Relaxed structures from a DFT study of H2 adsorbed on Ru(0001) precovered with 1.9 acac per nm²

They can include metastable forms and reference structures, such as a clean host or a free molecule. Learned potentials proposed many of the starting structures, and made any amorphous part.

A slab (C15H23O6Ru100), relaxed in rev-vdW-DF2 with the first 50 atoms held:
144
Lattice="13.5531 0 0 -6.7765 11.7373 0 0 0 25" pbc="T T F"
Ru 0 1.565 6
Ru 2.711 1.565 6
Ru 5.421 1.565 6
Ru 8.132 1.565 6
Ru 10.842 1.565 6
Ru -1.355 3.912 6
Ru 1.355 3.912 6
Ru 4.066 3.912 6
Ru 6.777 3.912 6
Ru 9.487 3.912 6
Ru -2.711 6.26 6
Ru 0 6.26 6
Ru 2.711 6.26 6
Ru 5.421 6.26 6
Ru 8.132 6.26 6
Ru -4.066 8.607 6
Ru -1.355 8.607 6
Ru 1.355 8.607 6
Ru 4.066 8.607 6
Ru 6.776 8.607 6
Ru -5.421 10.955 6
Ru -2.711 10.955 6
Ru 0 10.955 6
Ru 2.711 10.955 6
Ru 5.421 10.955 6
Ru 1.355 0.782 8.138
Ru 4.066 0.782 8.138
Ru 6.777 0.782 8.138
Ru 9.487 0.782 8.138
Ru 12.198 0.782 8.138
Ru 0 3.13 8.138
Ru 2.711 3.13 8.138
Ru 5.421 3.13 8.138
Ru 8.132 3.13 8.138
Ru 10.843 3.13 8.138
Ru -1.355 5.477 8.138
Ru 1.355 5.477 8.138
Ru 4.066 5.477 8.138
Ru 6.777 5.477 8.138
Ru 9.487 5.477 8.138
Ru -2.711 7.825 8.138
Ru 0 7.825 8.138
Ru 2.711 7.825 8.138
Ru 5.421 7.825 8.138
Ru 8.132 7.825 8.138
Ru -4.066 10.172 8.138
Ru -1.355 10.172 8.138
Ru 1.355 10.172 8.138
Ru 4.066 10.172 8.138
Ru 6.777 10.172 8.138
Ru 5.419 1.565 10.238
Ru -1.355 3.93 10.241
Ru -0.011 10.96 10.244
Ru -0.002 1.56 10.276
Ru 2.718 1.575 10.277
Ru 8.141 1.565 10.258
Ru 10.854 1.554 10.262
Ru 1.365 3.917 10.284
Ru 4.063 3.905 10.274
Ru 6.763 3.93 10.27
Ru 9.476 3.921 10.254
Ru -2.711 6.255 10.269
Ru 0.007 6.258 10.279
Ru 2.72 6.269 10.299
Ru 5.411 6.264 10.288
Ru 8.139 6.26 10.295
Ru -4.082 8.611 10.276
Ru -1.361 8.611 10.27
Ru 1.352 8.599 10.255
Ru 4.071 8.621 10.271
Ru 6.773 8.6 10.274
Ru -5.414 10.962 10.283
Ru -2.719 10.954 10.29
Ru 2.727 10.957 10.272
Ru 5.423 10.956 10.279
Ru 6.755 0.765 12.288
Ru 12.213 0.805 12.321
Ru -0.042 3.138 12.31
Ru 8.122 3.069 12.328
Ru 10.853 3.115 12.303
Ru 1.329 5.495 12.315
Ru 6.779 5.495 12.327
Ru -2.774 7.847 12.315
Ru 5.432 7.774 12.332
Ru 8.113 7.819 12.341
Ru -0.046 7.861 12.329
Ru -4.055 10.134 12.329
Ru 1.333 10.186 12.293
Ru 1.367 0.843 12.359
Ru 4.109 0.751 12.396
Ru 9.461 0.844 12.372
Ru 5.458 3.11 12.386
Ru 4.056 5.446 12.367
Ru -1.358 5.472 12.368
Ru 9.488 5.473 12.437
Ru 2.704 7.846 12.428
Ru -1.33 10.13 12.391
Ru 4.056 10.18 12.38
Ru 6.809 10.189 12.402
Ru 2.642 3.168 12.479
O 2.177 1.825 14.092
O 9.009 2.285 14.09
O 3.585 4.248 14.097
O -0.323 9.052 14.086
H 6.89 9.823 14.106
H 6.563 10.676 14.057
C 10.132 3.119 14.316
C 0.971 9.582 14.313
C 3.395 1.206 14.375
C 4.722 3.486 14.373
O -1.625 5.464 14.388
O 3.9 9.904 14.395
C 4.586 2.038 14.469
C 9.705 4.543 14.488
C 1.961 8.479 14.482
C -2.928 5.626 14.606
C 3.362 8.701 14.602
H 5.238 7.673 14.948
H -2.807 7.767 14.929
H 5.424 1.554 14.981
H 8.731 4.69 14.976
H 5.958 5.153 14.982
H 1.572 7.563 14.95
H -4.273 11.078 15.002
H 11.316 1.501 15.123
H 0.242 11.463 15.08
C 5.67 4.153 15.347
C 3.263 0.059 15.353
C 11.058 2.544 15.367
H -1.571 3.136 15.431
H 3.786 6.735 15.428
C -3.288 6.875 15.373
H 9.18 7.036 15.423
C 4.224 7.741 15.384
C 0.968 10.68 15.354
H 1.962 11.141 15.435
H 6.58 3.549 15.475
H -2.56 11.261 15.465
H 2.945 0.443 16.339
H 5.176 4.272 16.329
H 0.68 10.264 16.339
H 10.558 2.555 16.354
H -2.882 6.775 16.396
H 4.339 8.138 16.409

A slab (C15H23O6Ru100), relaxed in rev-vdW-DF2 with the first 50 atoms held:
144
Lattice="13.5531 0 0 -6.7765 11.7373 0 0 0 25" pbc="T T F"
Ru 0 1.565 6
Ru 2.711 1.565 6
Ru 5.421 1.565 6
Ru 8.132 1.565 6
Ru 10.842 1.565 6
Ru -1.355 3.912 6
Ru 1.355 3.912 6
Ru 4.066 3.912 6
Ru 6.777 3.912 6
Ru 9.487 3.912 6
Ru -2.711 6.26 6
Ru 0 6.26 6
Ru 2.711 6.26 6
Ru 5.421 6.26 6
Ru 8.132 6.26 6
Ru -4.066 8.607 6
Ru -1.355 8.607 6
Ru 1.355 8.607 6
Ru 4.066 8.607 6
Ru 6.776 8.607 6
Ru -5.421 10.955 6
Ru -2.711 10.955 6
Ru 0 10.955 6
Ru 2.711 10.955 6
Ru 5.421 10.955 6
Ru 1.355 0.782 8.138
Ru 4.066 0.782 8.138
Ru 6.777 0.782 8.138
Ru 9.487 0.782 8.138
Ru 12.198 0.782 8.138
Ru 0 3.13 8.138
Ru 2.711 3.13 8.138
Ru 5.421 3.13 8.138
Ru 8.132 3.13 8.138
Ru 10.843 3.13 8.138
Ru -1.355 5.477 8.138
Ru 1.355 5.477 8.138
Ru 4.066 5.477 8.138
Ru 6.777 5.477 8.138
Ru 9.487 5.477 8.138
Ru -2.711 7.825 8.138
Ru 0 7.825 8.138
Ru 2.711 7.825 8.138
Ru 5.421 7.825 8.138
Ru 8.132 7.825 8.138
Ru -4.066 10.172 8.138
Ru -1.355 10.172 8.138
Ru 1.355 10.172 8.138
Ru 4.066 10.172 8.138
Ru 6.777 10.172 8.138
Ru 5.421 6.258 10.243
Ru 1.36 8.601 10.249
Ru 6.778 8.594 10.247
Ru -5.424 10.961 10.248
Ru 5.407 10.972 10.248
Ru -0.019 1.565 10.265
Ru 2.69 1.574 10.299
Ru 5.424 1.572 10.291
Ru 8.134 1.569 10.277
Ru 10.834 1.566 10.282
Ru -1.35 3.909 10.275
Ru 1.359 3.906 10.282
Ru 4.065 3.914 10.271
Ru 6.769 3.92 10.278
Ru 9.475 3.919 10.284
Ru -2.716 6.252 10.276
Ru -0.012 6.258 10.276
Ru 2.705 6.25 10.257
Ru 8.134 6.257 10.298
Ru -4.065 8.592 10.275
Ru -1.347 8.608 10.266
Ru 4.065 8.618 10.257
Ru -0.003 10.932 10.269
Ru -2.704 10.959 10.28
Ru 2.702 10.963 10.276
Ru 6.766 0.695 12.336
Ru 4.026 0.766 12.304
Ru 9.476 0.774 12.324
Ru 0.041 3.173 12.328
Ru -1.347 5.447 12.33
Ru 1.334 5.494 12.322
Ru 9.518 5.527 12.335
Ru 2.756 7.818 12.312
Ru 5.401 7.843 12.3
Ru -4.109 10.132 12.31
Ru 4.049 10.143 12.32
Ru 6.746 10.152 12.294
Ru 1.329 0.765 12.427
Ru 12.185 0.766 12.375
Ru 2.736 3.143 12.367
Ru 8.065 3.106 12.351
Ru 10.8 3.153 12.404
Ru 4.048 5.524 12.392
Ru 6.776 5.526 12.401
Ru -2.673 7.818 12.361
Ru 0.061 7.772 12.398
Ru 8.145 7.864 12.391
Ru 1.407 10.144 12.41
Ru 5.421 3.067 12.452
Ru -1.419 10.203 12.46
H 10.529 2.694 14.059
O 4.027 3.314 14.086
O 6.819 3.291 14.087
H 11.1 3.417 14.098
O -1.877 8.862 14.057
O -4.987 9.309 14.067
O -0.525 11.296 14.082
C 7.466 10.16 14.311
O 12.49 0.774 14.396
C 4.121 4.679 14.37
C 6.757 4.652 14.376
C -0.656 8.263 14.368
C 0.624 10.565 14.383
C 5.448 5.28 14.467
C 0.525 9.117 14.47
C -5.627 11.57 14.482
C 0.245 0.926 14.601
H 0.198 3.071 14.911
H 8.506 0.568 15.022
H 8.825 4.809 14.98
H 2.071 4.887 15.017
H 5.455 6.244 14.983
H 1.363 8.648 14.993
H -4.645 11.694 14.96
H -1.556 6.425 15.052
H 6.229 8.583 15.114
C 7.827 5.106 15.344
C 0.636 2.163 15.369
H 1.725 2.285 15.43
C 3.083 5.15 15.366
C -0.798 7.152 15.386
C 6.535 9.61 15.371
C 1.528 11.277 15.366
H 3.135 6.24 15.494
H 7.816 6.199 15.465
H 0.155 6.625 15.529
H 5.638 10.238 15.453
H 2.486 10.75 15.475
H 7.664 4.631 16.328
H 3.254 4.664 16.345
H 7.054 9.589 16.349
H 0.216 2.082 16.388
H -1.126 7.576 16.352
H 1.032 11.337 16.351

A slab (C15H23O6Ru100), relaxed in rev-vdW-DF2 with the first 50 atoms held:
144
Lattice="13.5531 0 0 -6.7765 11.7373 0 0 0 25" pbc="T T F"
Ru 0 1.565 6
Ru 2.711 1.565 6
Ru 5.421 1.565 6
Ru 8.132 1.565 6
Ru 10.842 1.565 6
Ru -1.355 3.912 6
Ru 1.355 3.912 6
Ru 4.066 3.912 6
Ru 6.777 3.912 6
Ru 9.487 3.912 6
Ru -2.711 6.26 6
Ru 0 6.26 6
Ru 2.711 6.26 6
Ru 5.421 6.26 6
Ru 8.132 6.26 6
Ru -4.066 8.607 6
Ru -1.355 8.607 6
Ru 1.355 8.607 6
Ru 4.066 8.607 6
Ru 6.776 8.607 6
Ru -5.421 10.955 6
Ru -2.711 10.955 6
Ru 0 10.955 6
Ru 2.711 10.955 6
Ru 5.421 10.955 6
Ru 1.355 0.782 8.138
Ru 4.066 0.782 8.138
Ru 6.777 0.782 8.138
Ru 9.487 0.782 8.138
Ru 12.198 0.782 8.138
Ru 0 3.13 8.138
Ru 2.711 3.13 8.138
Ru 5.421 3.13 8.138
Ru 8.132 3.13 8.138
Ru 10.843 3.13 8.138
Ru -1.355 5.477 8.138
Ru 1.355 5.477 8.138
Ru 4.066 5.477 8.138
Ru 6.777 5.477 8.138
Ru 9.487 5.477 8.138
Ru -2.711 7.825 8.138
Ru 0 7.825 8.138
Ru 2.711 7.825 8.138
Ru 5.421 7.825 8.138
Ru 8.132 7.825 8.138
Ru -4.066 10.172 8.138
Ru -1.355 10.172 8.138
Ru 1.355 10.172 8.138
Ru 4.066 10.172 8.138
Ru 6.777 10.172 8.138
Ru 5.421 1.556 10.242
Ru -1.36 3.911 10.239
Ru 2.709 10.957 10.247
Ru 0 1.55 10.273
Ru 2.717 1.567 10.267
Ru 8.124 1.573 10.258
Ru 10.841 1.572 10.259
Ru 1.357 3.909 10.268
Ru 4.06 3.893 10.265
Ru 6.771 3.911 10.283
Ru 9.491 3.922 10.274
Ru -2.727 6.254 10.261
Ru -0.016 6.279 10.275
Ru 2.71 6.267 10.284
Ru 5.418 6.271 10.272
Ru 8.132 6.255 10.283
Ru -4.06 8.607 10.283
Ru -1.365 8.603 10.29
Ru 1.364 8.617 10.272
Ru 4.054 8.613 10.271
Ru 6.756 8.617 10.278
Ru -0.011 10.947 10.265
Ru -5.424 10.955 10.276
Ru -2.725 10.954 10.282
Ru 5.421 10.954 10.276
Ru 6.812 0.786 12.311
Ru 9.485 0.791 12.3
Ru 12.191 0.785 12.327
Ru -0.032 3.132 12.297
Ru 4.047 5.395 12.334
Ru 1.294 5.451 12.299
Ru 6.73 5.497 12.31
Ru -4.06 10.154 12.335
Ru -1.387 10.173 12.327
Ru 6.789 10.242 12.324
Ru 4.116 0.736 12.4
Ru 1.345 0.789 12.379
Ru 5.45 3.103 12.387
Ru 8.13 3.149 12.356
Ru 10.868 3.096 12.408
Ru -1.301 5.449 12.388
Ru -2.732 7.814 12.377
Ru 0.043 7.847 12.353
Ru 5.343 7.803 12.35
Ru 8.054 7.872 12.397
Ru 1.334 10.238 12.391
Ru 4.072 10.236 12.407
Ru 2.639 3.175 12.466
Ru 9.408 5.495 12.456
Ru 2.691 7.758 12.465
O 2.188 1.823 14.064
O 8.896 4.171 14.088
O 3.546 4.252 14.085
O -3.187 6.53 14.066
H 7.825 7.484 14.084
O 1.323 8.038 14.091
O 4.102 7.99 14.081
H 8.3 8.264 14.081
C 3.409 1.219 14.372
C 4.699 3.517 14.368
C 10.096 3.526 14.381
C -2.236 4.308 14.447
C -2.064 5.759 14.366
C 1.42 9.404 14.364
C 4.053 9.351 14.376
C 4.592 2.068 14.462
C 2.752 9.995 14.459
H 5.433 1.598 14.98
H 9.138 1.707 15.025
H -1.415 3.804 14.965
H 5.803 5.26 14.995
H 6.113 9.48 15.012
H -0.629 9.651 15.015
H 2.77 10.958 14.978
H -4.268 11.12 15.06
H -0.977 7.433 15.164
C 5.624 4.225 15.332
C 3.268 0.109 15.39
C 9.927 2.396 15.373
H 6.593 3.713 15.405
C -1.185 6.388 15.421
C 5.114 9.781 15.364
C 0.39 9.888 15.363
H 10.864 1.834 15.49
H -0.226 5.86 15.508
H 5.109 10.871 15.496
H 0.463 10.977 15.494
H -2.556 11.317 15.529
H 5.157 4.27 16.333
H 4.93 9.297 16.341
H 0.551 9.396 16.34
H 2.947 0.533 16.36
H 9.626 2.805 16.355
H -1.703 6.359 16.397

A slab (C15H23O6Ru100), relaxed in rev-vdW-DF2 with the first 50 atoms held:
144
Lattice="13.5531 0 0 -6.7765 11.7373 0 0 0 25" pbc="T T F"
Ru 0 1.565 6
Ru 2.711 1.565 6
Ru 5.421 1.565 6
Ru 8.132 1.565 6
Ru 10.842 1.565 6
Ru -1.355 3.912 6
Ru 1.355 3.912 6
Ru 4.066 3.912 6
Ru 6.777 3.912 6
Ru 9.487 3.912 6
Ru -2.711 6.26 6
Ru 0 6.26 6
Ru 2.711 6.26 6
Ru 5.421 6.26 6
Ru 8.132 6.26 6
Ru -4.066 8.607 6
Ru -1.355 8.607 6
Ru 1.355 8.607 6
Ru 4.066 8.607 6
Ru 6.776 8.607 6
Ru -5.421 10.955 6
Ru -2.711 10.955 6
Ru 0 10.955 6
Ru 2.711 10.955 6
Ru 5.421 10.955 6
Ru 1.355 0.782 8.138
Ru 4.066 0.782 8.138
Ru 6.777 0.782 8.138
Ru 9.487 0.782 8.138
Ru 12.198 0.782 8.138
Ru 0 3.13 8.138
Ru 2.711 3.13 8.138
Ru 5.421 3.13 8.138
Ru 8.132 3.13 8.138
Ru 10.843 3.13 8.138
Ru -1.355 5.477 8.138
Ru 1.355 5.477 8.138
Ru 4.066 5.477 8.138
Ru 6.777 5.477 8.138
Ru 9.487 5.477 8.138
Ru -2.711 7.825 8.138
Ru 0 7.825 8.138
Ru 2.711 7.825 8.138
Ru 5.421 7.825 8.138
Ru 8.132 7.825 8.138
Ru -4.066 10.172 8.138
Ru -1.355 10.172 8.138
Ru 1.355 10.172 8.138
Ru 4.066 10.172 8.138
Ru 6.777 10.172 8.138
Ru 4.065 3.918 10.241
Ru 0.005 1.559 10.275
Ru 2.716 1.567 10.264
Ru 5.412 1.568 10.268
Ru 8.133 1.56 10.286
Ru 10.841 1.561 10.282
Ru -1.361 3.905 10.275
Ru 1.351 3.911 10.261
Ru 6.778 3.909 10.266
Ru 9.489 3.916 10.261
Ru -2.709 6.255 10.268
Ru 0 6.255 10.271
Ru 2.705 6.26 10.268
Ru 5.42 6.266 10.253
Ru 8.135 6.252 10.265
Ru -4.062 8.599 10.28
Ru -1.356 8.591 10.279
Ru 1.351 8.606 10.287
Ru 4.069 8.614 10.288
Ru 6.77 8.604 10.267
Ru -5.428 10.962 10.287
Ru -2.716 10.958 10.28
Ru 0.009 10.959 10.291
Ru 2.713 10.951 10.281
Ru 5.41 10.959 10.266
Ru 6.71 0.803 12.34
Ru 12.262 0.8 12.321
Ru -0.009 3.117 12.306
Ru 10.846 3.116 12.313
Ru 8.148 3.152 12.312
Ru 1.38 5.441 12.311
Ru 4.086 5.495 12.306
Ru 9.451 5.455 12.337
Ru -0.011 7.786 12.346
Ru 5.438 7.797 12.323
Ru -4.099 10.14 12.321
Ru -1.374 10.157 12.327
Ru 1.348 10.177 12.345
Ru 6.776 10.159 12.338
Ru 1.384 0.784 12.372
Ru 9.479 0.807 12.364
Ru 2.695 3.185 12.398
Ru 5.432 3.185 12.384
Ru -1.341 5.426 12.352
Ru 6.744 5.476 12.357
Ru -2.73 7.794 12.407
Ru 2.726 7.781 12.365
Ru 8.103 7.823 12.367
Ru 4.101 10.185 12.396
Ru 4.059 0.716 12.453
H 8.086 6.239 13.434
H 8.103 9.393 13.465
O 2.678 0.977 14.089
O 5.459 0.976 14.086
H 2.324 7.311 14.191
H -0.92 10.445 14.239
C 2.761 2.342 14.374
C 5.396 2.339 14.366
O -0.257 7.758 14.391
O 1.496 10.111 14.391
O 9.644 0.779 14.46
C 4.081 2.956 14.463
O -1.672 5.309 14.451
C -1.456 8.29 14.473
C 2.675 9.55 14.486
C -2.653 7.49 14.63
C 3.889 10.334 14.599
C 10.657 0.033 14.74
C -2.583 6.072 14.909
C 2.724 8.111 14.924
C -1.52 9.737 14.893
H 7.457 2.442 15.003
H 0.71 2.511 15.02
H 4.083 3.925 14.969
H 4.751 9.826 15.038
H -2.536 10.118 15.044
H 11.982 1.694 15.111
H -3.508 8.008 15.07
C 6.465 2.784 15.341
H 3.72 7.794 15.251
C 1.715 2.799 15.367
H 6.479 3.878 15.436
H 12.716 0.089 15.466
C 11.792 0.681 15.495
H 1.735 3.892 15.486
H 9.789 4.43 15.633
H 1.967 7.97 15.715
H -0.925 9.851 15.817
C 10.003 5.475 15.896
H 9.069 6.05 15.949
H 1.897 2.324 16.349
H 6.271 2.336 16.334
H 11.466 0.779 16.548
H -3.077 5.49 16.894

A slab (C15H23O6Ru100), relaxed in rev-vdW-DF2 with the first 50 atoms held:
144
Lattice="13.5531 0 0 -6.7765 11.7373 0 0 0 25" pbc="T T F"
Ru 0 1.565 6
Ru 2.711 1.565 6
Ru 5.421 1.565 6
Ru 8.132 1.565 6
Ru 10.842 1.565 6
Ru -1.355 3.912 6
Ru 1.355 3.912 6
Ru 4.066 3.912 6
Ru 6.777 3.912 6
Ru 9.487 3.912 6
Ru -2.711 6.26 6
Ru 0 6.26 6
Ru 2.711 6.26 6
Ru 5.421 6.26 6
Ru 8.132 6.26 6
Ru -4.066 8.607 6
Ru -1.355 8.607 6
Ru 1.355 8.607 6
Ru 4.066 8.607 6
Ru 6.776 8.607 6
Ru -5.421 10.955 6
Ru -2.711 10.955 6
Ru 0 10.955 6
Ru 2.711 10.955 6
Ru 5.421 10.955 6
Ru 1.355 0.782 8.138
Ru 4.066 0.782 8.138
Ru 6.777 0.782 8.138
Ru 9.487 0.782 8.138
Ru 12.198 0.782 8.138
Ru 0 3.13 8.138
Ru 2.711 3.13 8.138
Ru 5.421 3.13 8.138
Ru 8.132 3.13 8.138
Ru 10.843 3.13 8.138
Ru -1.355 5.477 8.138
Ru 1.355 5.477 8.138
Ru 4.066 5.477 8.138
Ru 6.777 5.477 8.138
Ru 9.487 5.477 8.138
Ru -2.711 7.825 8.138
Ru 0 7.825 8.138
Ru 2.711 7.825 8.138
Ru 5.421 7.825 8.138
Ru 8.132 7.825 8.138
Ru -4.066 10.172 8.138
Ru -1.355 10.172 8.138
Ru 1.355 10.172 8.138
Ru 4.066 10.172 8.138
Ru 6.777 10.172 8.138
Ru 10.844 1.557 10.247
Ru 1.35 3.916 10.248
Ru -5.415 10.958 10.247
Ru 0 1.565 10.252
Ru 2.72 1.569 10.261
Ru 5.427 1.557 10.286
Ru 8.142 1.56 10.268
Ru -1.363 3.917 10.261
Ru 4.052 3.92 10.267
Ru 6.775 3.892 10.284
Ru 9.488 3.894 10.269
Ru -2.705 6.267 10.285
Ru 0.005 6.269 10.274
Ru 2.701 6.255 10.268
Ru 5.404 6.272 10.284
Ru 8.152 6.267 10.286
Ru -4.064 8.616 10.27
Ru -1.361 8.607 10.286
Ru 1.356 8.6 10.286
Ru 4.056 8.608 10.285
Ru 6.79 8.615 10.267
Ru -2.706 10.945 10.274
Ru 5.42 10.944 10.261
Ru 0.005 10.96 10.285
Ru 2.703 10.957 10.274
Ru 1.351 0.819 12.312
Ru 4.059 0.755 12.323
Ru 12.236 0.77 12.312
Ru -0.025 3.104 12.313
Ru 5.354 3.175 12.334
Ru 9.487 5.394 12.338
Ru -1.327 5.48 12.324
Ru 6.779 5.476 12.282
Ru -0.053 7.847 12.338
Ru 5.496 7.862 12.335
Ru 1.367 10.114 12.336
Ru -1.307 10.208 12.336
Ru 4.052 10.192 12.323
Ru 9.536 0.729 12.407
Ru 6.76 0.806 12.376
Ru 2.667 3.098 12.398
Ru 10.898 3.104 12.4
Ru 1.291 5.466 12.406
Ru 4.123 5.502 12.442
Ru -2.721 7.794 12.375
Ru 2.74 7.826 12.374
Ru 8.131 7.762 12.444
Ru -4.045 10.235 12.404
Ru 6.771 10.224 12.399
Ru 8.077 3.163 12.453
O 7.595 1.832 14.059
O 4.622 4.195 14.078
O 8.968 4.246 14.078
O 3.22 6.593 14.058
O -4.028 8.004 14.06
O 6.747 7.979 14.079
C 8.808 1.216 14.37
C 10.113 3.504 14.373
C 3.408 3.578 14.374
C 2.08 5.852 14.37
C 6.816 9.34 14.375
C -4.103 9.361 14.368
C 9.998 2.055 14.465
C 2.212 4.402 14.468
C -5.427 9.969 14.465
H 10.832 1.579 14.989
H 4.336 1.74 15.021
H 1.381 3.919 14.99
H -2.319 5.228 15.027
H 0.947 7.562 15.042
H -2.056 9.496 15.039
H 4.759 9.455 15.019
H -5.433 10.93 14.987
H 1.117 11.118 15.045
C 8.656 0.102 15.383
C 3.561 2.445 15.366
C 11.014 4.203 15.368
C 1.19 6.542 15.38
C -3.062 9.793 15.377
C 5.757 9.774 15.365
H 2.614 1.9 15.488
H -1.593 3.657 15.488
H 0.252 5.988 15.522
H -3.075 10.882 15.517
H 5.759 10.866 15.486
H 2.828 11.303 15.524
H 4.849 6.209 16.171
H 3.876 2.85 16.345
H 10.506 4.269 16.347
H 1.717 6.612 16.35
H -3.261 9.303 16.348
H 5.948 9.299 16.345
H 8.332 0.523 16.352
H 4.938 6.183 16.918

A slab (C15H23O6Ru100), relaxed in rev-vdW-DF2 with the first 50 atoms held:
144
Lattice="13.5531 0 0 -6.7765 11.7373 0 0 0 25" pbc="T T F"
Ru 0 1.565 6
Ru 2.711 1.565 6
Ru 5.421 1.565 6
Ru 8.132 1.565 6
Ru 10.842 1.565 6
Ru -1.355 3.912 6
Ru 1.355 3.912 6
Ru 4.066 3.912 6
Ru 6.777 3.912 6
Ru 9.487 3.912 6
Ru -2.711 6.26 6
Ru 0 6.26 6
Ru 2.711 6.26 6
Ru 5.421 6.26 6
Ru 8.132 6.26 6
Ru -4.066 8.607 6
Ru -1.355 8.607 6
Ru 1.355 8.607 6
Ru 4.066 8.607 6
Ru 6.776 8.607 6
Ru -5.421 10.955 6
Ru -2.711 10.955 6
Ru 0 10.955 6
Ru 2.711 10.955 6
Ru 5.421 10.955 6
Ru 1.355 0.782 8.138
Ru 4.066 0.782 8.138
Ru 6.777 0.782 8.138
Ru 9.487 0.782 8.138
Ru 12.198 0.782 8.138
Ru 0 3.13 8.138
Ru 2.711 3.13 8.138
Ru 5.421 3.13 8.138
Ru 8.132 3.13 8.138
Ru 10.843 3.13 8.138
Ru -1.355 5.477 8.138
Ru 1.355 5.477 8.138
Ru 4.066 5.477 8.138
Ru 6.777 5.477 8.138
Ru 9.487 5.477 8.138
Ru -2.711 7.825 8.138
Ru 0 7.825 8.138
Ru 2.711 7.825 8.138
Ru 5.421 7.825 8.138
Ru 8.132 7.825 8.138
Ru -4.066 10.172 8.138
Ru -1.355 10.172 8.138
Ru 1.355 10.172 8.138
Ru 4.066 10.172 8.138
Ru 6.777 10.172 8.138
Ru 10.844 1.557 10.246
Ru 1.35 3.916 10.247
Ru -5.415 10.958 10.246
Ru 0 1.565 10.252
Ru 2.72 1.569 10.261
Ru 5.427 1.557 10.286
Ru 8.142 1.56 10.268
Ru -1.363 3.917 10.261
Ru 4.052 3.92 10.268
Ru 6.776 3.892 10.285
Ru 9.488 3.894 10.269
Ru -2.704 6.266 10.285
Ru 0.005 6.269 10.274
Ru 2.702 6.255 10.268
Ru 5.403 6.272 10.284
Ru 8.152 6.268 10.286
Ru -4.064 8.616 10.269
Ru -1.361 8.608 10.286
Ru 1.356 8.6 10.286
Ru 4.055 8.608 10.286
Ru 6.79 8.615 10.268
Ru -2.706 10.946 10.274
Ru 5.419 10.945 10.26
Ru 0.005 10.96 10.285
Ru 2.702 10.957 10.274
Ru 1.351 0.818 12.311
Ru 4.059 0.755 12.323
Ru 12.236 0.77 12.312
Ru -0.025 3.104 12.312
Ru 5.354 3.175 12.335
Ru 9.487 5.394 12.338
Ru -1.327 5.479 12.324
Ru 6.779 5.476 12.283
Ru -0.052 7.846 12.338
Ru 5.496 7.862 12.335
Ru 1.367 10.115 12.336
Ru -1.307 10.207 12.336
Ru 4.052 10.192 12.323
Ru 9.536 0.729 12.408
Ru 6.76 0.806 12.377
Ru 2.667 3.097 12.398
Ru 10.898 3.104 12.4
Ru 1.291 5.466 12.407
Ru 4.124 5.503 12.446
Ru -2.721 7.794 12.375
Ru 2.741 7.825 12.375
Ru 8.132 7.763 12.443
Ru -4.044 10.235 12.404
Ru 6.771 10.225 12.399
Ru 8.077 3.163 12.453
O 7.596 1.832 14.059
O 4.619 4.194 14.081
O 8.968 4.246 14.079
O 3.22 6.593 14.063
O -4.028 8.004 14.06
O 6.747 7.98 14.079
C 8.809 1.215 14.369
C 10.114 3.505 14.372
C 3.403 3.576 14.373
C 2.079 5.853 14.37
C 6.816 9.342 14.373
C -4.102 9.362 14.367
C 9.999 2.055 14.461
C 2.208 4.403 14.464
C -5.427 9.97 14.461
H 10.833 1.579 14.983
H 4.327 1.736 15.02
H 1.376 3.92 14.984
H -2.318 5.227 15.03
H 0.939 7.561 15.038
H -2.056 9.499 15.043
H 4.758 9.461 15.017
H -5.433 10.931 14.983
H 1.119 11.118 15.05
C 8.658 0.103 15.384
C 3.551 2.442 15.364
C 11.015 4.201 15.368
C 1.186 6.542 15.379
C -3.063 9.794 15.378
C 5.757 9.774 15.364
H 2.603 1.899 15.481
H -1.592 3.655 15.487
H 0.249 5.985 15.52
H -3.078 10.884 15.518
H 5.764 10.866 15.491
H 2.831 11.306 15.525
H 3.862 2.844 16.345
H 10.507 4.264 16.348
H 1.711 6.615 16.348
H -3.265 9.304 16.348
H 5.947 9.295 16.342
H 8.336 0.527 16.353
H 3.998 5.444 17.828
H 3.469 5.197 18.3
